Crystal record: K2Rb2CdP2 (R3m)

K2Rb2CdP2 was built from Rb4CdP2 (R-3m; itself a constructed crystal) by replacing 50% of the Rb by K in an ordered pattern.

How was it computed?
Structure relaxed by r2SCAN in the program VASP. Also run on that structure: the hybrid HSE06 (Quantum ESPRESSO). Relaxed separately: PBEsol (VASP).

Computing times, on virtual CPUs of a shared Intel Xeon server
Method | k-points | One run
r2SCAN (VASP) | 5×5×5 | not given
r2SCAN (GPAW) | 5×5×5 | 17 min on 8 CPUs
PBEsol (VASP) | 5×5×5 | not given
SCAN+rVV10 (VASP) | 5×5×5 | not given
r2SCAN+D3(BJ) (VASP) | 5×5×5 | not given
HSE06 (Quantum ESPRESSO) | 3×3×3 | not given
N12-SX (VASP) | 3×3×3 | not given
One run is the wall time to compute the 7-atom cell from scratch, at fixed geometry with those k-points, plus any analysis of its bands, orbitals and charges, which differs between methods. Semilocal runs correct the energies, forces and stresses of N12-SX (VASP) for a coarse k-mesh, and a single run's time leaves them out.

The formation energy's elemental references include orthorhombic P.

Where are the atoms?
The crystal is trigonal (R3m). Its primitive cell in extended XYZ format, in Å:
7
Lattice="-5.8275 0 0 2.9138 -5.0468 0 2.9138 1.6823 9.1521" pbc="T T T"
P 0 0 2.377
P 0 -3.365 6.729
K 0 0 5.696
K -2.914 -1.682 1.627
Rb 0 -3.365 3.422
Rb 2.914 -1.682 7.623
Cd 0 -3.365 9.133

What is known of its stability?
At 0 K, PBEsol finds no imaginary vibration at the zone centre. Its r2SCAN energy of mixing from Rb4CdP2 and K4CdP2 in the R-3m structure is +7 meV/atom.

What does the calculation predict?
Band gap (eV): r2SCAN gives 1.06, HSE06 gives 1.35, PBEsol gives 0.76
Formation energy (eV/atom): r2SCAN gives −0.447, PBEsol gives −0.314
Volume per atom (Å³): r2SCAN gives 38.45, PBEsol gives 37.22
Bulk modulus (GPa): r2SCAN gives 17, PBEsol gives 17
Harmonic-mean electron mass (m_e): r2SCAN gives 0.286, PBEsol gives 0.262
Harmonic-mean hole mass (m_e): r2SCAN gives 2.61, PBEsol gives 2.28

In r2SCAN the gap is indirect; the valence edge is mainly P p.